Relaxed point defects in Y2AgS (Cmcm)

Each is one defect in a periodic cell, named by the atoms that it adds and removes. Nearby atoms may have rearranged, and its site needn't be the most stable one. Unless it was free, the lattice is the bulk crystal's, which may come from another functional.

One Ag vacancy (Ag17S18Y36), relaxed in r2SCAN:
71
Lattice="11.8897 0 0 0 0 -12.1196 -5.9449 11.5302 0" pbc="T T T"
Y 0 1.727 -11.11
Y 3.9 1.8 -11.11
Y 7.989 1.8 -11.11
S 0 4.444 -11.11
S 3.963 4.514 -11.11
S 7.927 4.514 -11.11
Y 0 7.122 -11.11
Y 3.951 7.229 -11.11
Y 7.939 7.229 -11.11
Ag -4.018 10.565 -11.11
Ag 4.018 10.565 -11.11
Ag 5.945 0.889 -9.253
Y -1.879 9.818 -9.238
Y 1.879 9.818 -9.238
Ag 1.966 0.97 -9.074
Ag 9.924 0.97 -9.074
Y -1.984 4.344 -9.082
Y 1.984 4.344 -9.082
Y 5.945 4.358 -9.094
S -1.984 7.066 -9.087
S 1.984 7.066 -9.087
S 5.945 7.079 -9.089
Y 5.945 9.815 -9.04
Y 4.008 1.72 -7.128
Y 7.881 1.72 -7.128
S 0 4.471 -7.066
S 3.967 4.472 -7.067
S 7.922 4.472 -7.067
Y 0 7.202 -7.094
Y 3.951 7.203 -7.074
Y 7.938 7.203 -7.074
Ag -3.872 10.516 -7.097
Ag 3.872 10.516 -7.097
Ag 0 10.565 -7.124
Y 0 1.729 -7.027
Ag 2.053 0.956 -5.05
Ag 5.945 0.955 -5.05
Ag 9.837 0.956 -5.05
Y -1.993 4.328 -5.05
Y 1.993 4.328 -5.05
Y 5.945 4.33 -5.05
S -1.971 7.061 -5.05
S 1.971 7.061 -5.05
S 5.945 7.07 -5.05
Y -1.939 9.802 -5.05
Y 1.939 9.802 -5.05
Y 5.945 9.826 -5.05
Y 0 1.729 -3.073
Y 4.008 1.72 -2.971
Y 7.881 1.72 -2.971
S 0 4.471 -3.034
S 3.967 4.472 -3.033
S 7.922 4.472 -3.033
Y 0 7.202 -3.005
Y 3.951 7.203 -3.025
Y 7.938 7.203 -3.025
Ag -3.872 10.516 -3.002
Ag 3.872 10.516 -3.002
Ag 0 10.565 -2.975
Y 5.945 9.815 -1.06
Ag 1.966 0.97 -1.025
Ag 9.924 0.97 -1.025
Y -1.984 4.344 -1.017
Y 1.984 4.344 -1.017
Y 5.945 4.358 -1.006
S -1.984 7.066 -1.013
S 1.984 7.066 -1.013
S 5.945 7.079 -1.011
Y -1.879 9.818 -0.861
Y 1.879 9.818 -0.861
Ag 5.945 0.889 -0.847
